Relaxed surfaces of Al2SiBeAs4 (I-4)

Miller indices refer to the conventional cell with roughly a = 5.5 Å, c = 11.0 Å. A slab's termination, or an adsorbate's site, needn't be the most stable one. Unless it was free, the lattice is the bulk crystal's, which may come from another functional.

A (102) slab (12 Al, 24 As, 6 Be and 6 Si atoms), relaxed in r2SCAN with the first 16 atoms held:
48
Lattice="5.5175 0 0 0 15.5506 0 0 0 23.8203" pbc="T T F"
As 4.017 5.767 10.848
Al 0 3.832 10.909
Al 0 7.72 10.909
As 4.175 9.784 10.859
Be 0 11.607 10.909
As 4.259 13.49 10.899
Si 0 15.495 10.909
As 4.101 1.838 11.029
As 1.416 0.051 12.803
As 1.5 3.757 12.843
As 1.259 11.585 12.791
Be 2.759 1.875 12.852
Si 2.759 5.762 12.852
Al 2.759 9.65 12.852
Al 2.759 13.537 12.852
As 1.343 7.655 12.973
As 4.059 13.736 6.735
As 4.126 1.871 6.83
As 3.887 9.695 6.847
As 3.957 5.674 6.896
Al 5.133 11.736 7.441
Si 5.13 3.804 7.517
Al 5.138 7.701 7.468
Be 5.15 15.52 7.457
Al 2.86 13.589 8.846
Al 2.787 1.889 8.911
As 1.448 3.968 8.919
Be 2.778 5.796 8.919
As 1.519 7.669 8.946
Si 2.767 9.691 8.931
As 1.29 15.496 8.915
As 1.397 11.603 9.09
As 4.092 1.843 14.703
Al 0.016 3.825 14.833
As 4.205 5.89 14.756
As 4.27 9.567 14.809
Be 0.08 7.711 14.902
Si 0.021 11.576 14.853
As 4.115 13.471 14.91
Al 0.047 15.432 14.852
Si 2.387 1.79 16.246
Al 2.359 5.795 16.326
Al 2.346 9.617 16.324
Be 2.413 13.497 16.28
As 1.223 11.701 16.852
As 1.396 15.407 16.926
As 1.275 3.685 16.988
As 1.093 7.68 16.981

A (100) slab (8 Al, 16 As, 4 Be and 4 Si atoms), relaxed in r2SCAN:
32
Lattice="5.5175 0 0 0 10.9566 0 0 0 25.1966" pbc="T T F"
As 4.48 2.09 6.9
As 0.629 3.978 7.063
Al 2.616 2.955 8.378
Si 5.122 5.613 8.626
Al 5.142 0.561 8.653
Be 3.475 7.325 8.864
As 4.102 9.468 9.636
As 1.458 6.784 9.666
As 1.449 1.409 9.947
As 4.108 4.031 10.039
Be 5.453 2.675 11.211
Al 0.116 8.185 11.16
Si 2.796 10.848 11.159
Al 2.67 5.433 11.335
As 4.141 1.364 12.481
As 1.172 3.985 12.596
As 1.587 9.463 12.6
As 4.135 6.842 12.715
Al 0.089 10.911 13.862
Al 2.642 2.706 14.037
Si 5.481 5.369 14.037
Be 2.823 8.153 13.986
As 1.31 6.887 15.25
As 4.168 9.509 15.158
As 1.301 1.305 15.531
As 4.174 3.989 15.561
Be 4.801 1.847 16.333
Al 3.134 6.039 16.544
Si 3.155 0.135 16.57
Al 0.142 8.434 16.819
As 2.13 9.457 18.134
As 3.796 7.568 18.296

A (110) slab (6 Al, 12 As, 3 Be and 3 Si atoms), relaxed in r2SCAN with the first 8 atoms held:
24
Lattice="6.7256 0 0 -2.1991 6.3559 0 0 0 23.8445" pbc="T T F"
As 0.01 2.461 10.861
Al 0 0 10.973
Si 2.263 3.178 10.973
As 2.204 5.542 11.084
Be 3.363 0 12.924
As 3.355 2.264 12.864
Al -1.1 3.178 12.924
As -0.979 5.623 12.983
As 2.207 5.697 6.797
As -0.195 2.411 6.883
Si 6.44 0.208 7.508
Al 1.946 3.368 7.524
As -1.081 5.415 8.925
Be -1.071 3.138 8.974
Al 1.193 6.344 8.996
As 3.508 2.427 9.079
As 2.297 5.593 14.731
Si 4.528 6.347 14.926
As -0.025 2.359 14.96
Al 2.317 3.145 15.001
Al 3.066 0.289 16.383
Be 5.276 3.32 16.356
As -1.224 5.502 16.85
As 3.366 2.531 17.087

A (121) slab (10 Al, 20 As, 5 Be and 5 Si atoms), relaxed in r2SCAN with the first 14 atoms held:
40
Lattice="6.7256 0 0 0.0641 10.3013 0 0 0 25.6455" pbc="T T F"
Be 1.164 8.099 10.862
As 2.253 2.184 11.295
Si 6.726 1.478 11.464
As 1.172 6.026 11.774
Al 5.626 5.158 12.066
As 0.123 9.549 12.256
Al 4.526 8.838 12.667
As 5.505 2.872 12.937
Be 3.363 2.216 13.269
As 4.516 6.602 13.702
Si 2.263 5.896 13.871
As 3.371 0.144 14.182
Al 1.164 9.577 14.473
As 2.322 3.667 14.663
As 3.276 7.95 7.025
As 2.575 0.093 7.263
Al 1.393 6.575 7.804
As 1.233 4.212 7.905
Al 0.418 -0.001 8.304
Be 6.017 3.874 8.821
As 6.616 8.068 8.903
Si 4.368 7.433 9.095
As 5.663 1.669 9.321
Al 3.346 0.688 9.585
As 4.517 5.162 9.814
Al 2.179 4.397 10.171
As 3.279 8.794 10.628
Al 6.713 2.923 15.054
As 1.015 7.294 15.336
Be 5.563 6.721 15.744
As 6.626 0.675 16.076
Si 4.404 10.268 16.352
As 5.639 4.613 16.555
Al 3.441 3.545 16.957
Al 2.613 7.073 17.159
As 4.73 8.148 17.33
Be 1.237 1.627 17.535
Si 0.666 3.818 17.845
As 3.349 1.35 17.963
As 2.369 5.138 18.607
